Relaxed structures: Pm-3m KZnF3(110) on Fd-3m Si(100)

2 cells of KZnF3(110) on 3 of Si(100), with [001] along [011]; the film is strained by +1.0% and −4.8% in the plane and +1.8% along its normal. The learned potential PET-MAD placed the film on the substrate, for up to three pairs of terminations. DFT then relaxed up to 6 Å on each side of the interface, with the rest of the substrate held and the rest of the film rigid, and the same atoms of each slab alone.

The interface (42 F, 6 H, 14 K, 51 Si and 14 Zn atoms), relaxed in r2SCAN+rVV10:
127
Lattice="3.8403 0 0 0 11.5209 0 0 0 57.6" pbc="T T F"
H 1.923 1.66 6.67
H 1.923 5.5 6.67
H 1.923 9.34 6.67
H 1.915 3.691 7.82
H 1.915 7.531 7.82
H 1.915 11.371 7.82
Si 1.92 2.223 8.044
Si 1.92 6.063 8.044
Si 1.92 9.904 8.044
Si 3.839 1.896 9.335
Si 3.839 5.736 9.335
Si 3.839 9.576 9.335
Si 0 3.818 10.692
Si 0 7.658 10.692
Si 0 11.498 10.692
Si 1.92 0.002 12.048
Si 1.92 3.842 12.048
Si 1.92 7.683 12.048
Si 1.92 1.92 13.402
Si 1.92 5.76 13.402
Si 1.92 9.601 13.402
Si 0 1.92 14.76
Si 0 5.76 14.76
Si 0 9.601 14.76
Si 0 0 16.118
Si 0 3.84 16.118
Si 0 7.681 16.118
Si 1.92 0 17.476
Si 1.92 3.84 17.476
Si 1.92 7.681 17.476
Si 1.92 1.92 18.833
Si 1.92 5.76 18.833
Si 1.92 9.601 18.833
Si 0 1.92 20.191
Si 0 5.76 20.191
Si 0 9.601 20.191
Si 0 0 21.549
Si 0 3.84 21.549
Si 0 7.681 21.549
Si 1.92 0 22.907
Si 1.92 3.84 22.907
Si 1.92 7.681 22.907
Si 1.92 1.92 24.264
Si 1.92 5.76 24.264
Si 1.92 9.601 24.264
Si 3.839 1.921 25.64
Si 0.004 5.73 25.628
Si 0.003 9.629 25.628
Si 0 7.679 26.928
Si 3.812 0.018 27.034
Si 3.813 3.822 27.036
Si 1.922 7.673 28.297
Si 1.884 0.021 28.446
Si 1.886 3.825 28.445
Si 2.596 5.798 29.512
Si 2.579 9.559 29.504
Si 1.95 1.922 29.823
F 1.879 5.972 31.125
F 1.881 9.381 31.123
Zn 1.936 1.914 32.205
F 3.823 7.676 32.346
Zn 1.901 7.672 32.408
K 0.015 4.709 32.475
K 0.014 10.636 32.477
F 0.016 1.908 32.74
F 1.934 0.407 33.732
F 1.934 3.416 33.73
F 1.918 6.255 33.846
F 1.917 9.089 33.846
K 0.01 1.91 35.275
F 0.007 4.789 35.28
Zn 1.928 4.776 35.258
K 0.003 7.672 35.297
F 0.007 10.552 35.281
Zn 1.928 10.567 35.258
F 1.929 0.47 36.707
F 1.929 3.35 36.707
F 1.929 6.231 36.707
F 1.929 9.111 36.707
F 0.009 1.91 38.16
Zn 1.929 1.91 38.16
K 0.009 4.79 38.16
F 0.009 7.671 38.16
Zn 1.929 7.671 38.16
K 0.009 10.551 38.16
F 1.929 0.47 39.612
F 1.929 3.35 39.612
F 1.929 6.231 39.612
F 1.929 9.111 39.612
K 0.009 1.91 41.065
F 0.009 4.79 41.065
Zn 1.929 4.79 41.065
K 0.009 7.671 41.065
F 0.009 10.551 41.065
Zn 1.929 10.551 41.065
F 1.929 0.47 42.517
F 1.929 3.35 42.517
F 1.929 6.231 42.517
F 1.929 9.111 42.517
F 0.009 1.91 43.969
Zn 1.929 1.91 43.969
K 0.009 4.79 43.969
F 0.009 7.671 43.969
Zn 1.929 7.671 43.969
K 0.009 10.551 43.969
F 1.929 0.47 45.422
F 1.929 3.35 45.422
F 1.929 6.231 45.422
F 1.929 9.111 45.422
K 0.009 1.958 46.853
F 0.01 4.77 46.881
Zn 1.929 4.792 46.877
K 0.009 7.718 46.853
F 0.01 10.531 46.881
Zn 1.929 10.552 46.877
F 1.928 0.587 48.187
F 1.928 6.347 48.187
F 1.927 3.408 48.411
F 1.927 9.169 48.411
Zn 1.929 1.858 49.741
Zn 1.929 7.619 49.741
K 0.006 4.92 49.827
K 0.006 10.68 49.827
F 0.009 2.298 49.931
F 0.009 8.058 49.931
F 1.926 0.404 50.932
F 1.926 6.165 50.932

The strained slab of Pm-3m KZnF3(110) alone (42 F, 14 K and 14 Zn atoms), relaxed in r2SCAN+rVV10:
70
Lattice="3.8403 0 0 0 11.5209 0 0 0 33.6" pbc="T T F"
F 1.942 0.402 6.945
F 1.942 6.163 6.945
F 0.022 2.279 7.943
F 0.022 8.04 7.944
K 0.021 4.908 8.017
K 0.021 10.669 8.017
Zn 1.942 1.855 8.132
Zn 1.942 7.615 8.133
F 1.942 3.418 9.44
F 1.942 9.179 9.44
F 1.942 0.587 9.688
F 1.942 6.348 9.688
K 0.022 1.955 11.019
F 0.022 4.762 10.987
Zn 1.942 4.791 10.984
K 0.022 7.716 11.019
F 0.022 10.523 10.987
Zn 1.942 10.552 10.984
F 1.943 0.468 12.444
F 1.943 3.349 12.444
F 1.943 6.229 12.444
F 1.943 9.109 12.444
F 0.022 1.908 13.896
Zn 1.943 1.908 13.896
K 0.022 4.789 13.896
F 0.022 7.669 13.896
Zn 1.943 7.669 13.896
K 0.022 10.549 13.896
F 1.943 0.468 15.348
F 1.943 3.349 15.348
F 1.943 6.229 15.348
F 1.943 9.109 15.348
K 0.022 1.908 16.801
F 0.022 4.789 16.801
Zn 1.943 4.789 16.801
K 0.022 7.669 16.801
F 0.022 10.549 16.801
Zn 1.943 10.549 16.801
F 1.943 0.468 18.253
F 1.943 3.349 18.253
F 1.943 6.229 18.253
F 1.943 9.109 18.253
F 0.022 1.908 19.705
Zn 1.943 1.908 19.705
K 0.022 4.789 19.705
F 0.022 7.669 19.705
Zn 1.943 7.669 19.705
K 0.022 10.549 19.705
F 1.943 0.468 21.158
F 1.943 3.349 21.158
F 1.943 6.229 21.158
F 1.943 9.109 21.158
K 0.023 1.956 22.589
F 0.024 4.769 22.618
Zn 1.943 4.79 22.614
K 0.023 7.716 22.589
F 0.024 10.529 22.618
Zn 1.943 10.55 22.614
F 1.942 0.585 23.923
F 1.942 6.345 23.923
F 1.94 3.406 24.148
F 1.94 9.167 24.148
Zn 1.943 1.857 25.477
Zn 1.943 7.617 25.477
K 0.02 4.918 25.563
K 0.02 10.678 25.563
F 0.023 2.296 25.667
F 0.023 8.056 25.667
F 1.94 0.403 26.669
F 1.94 6.163 26.669
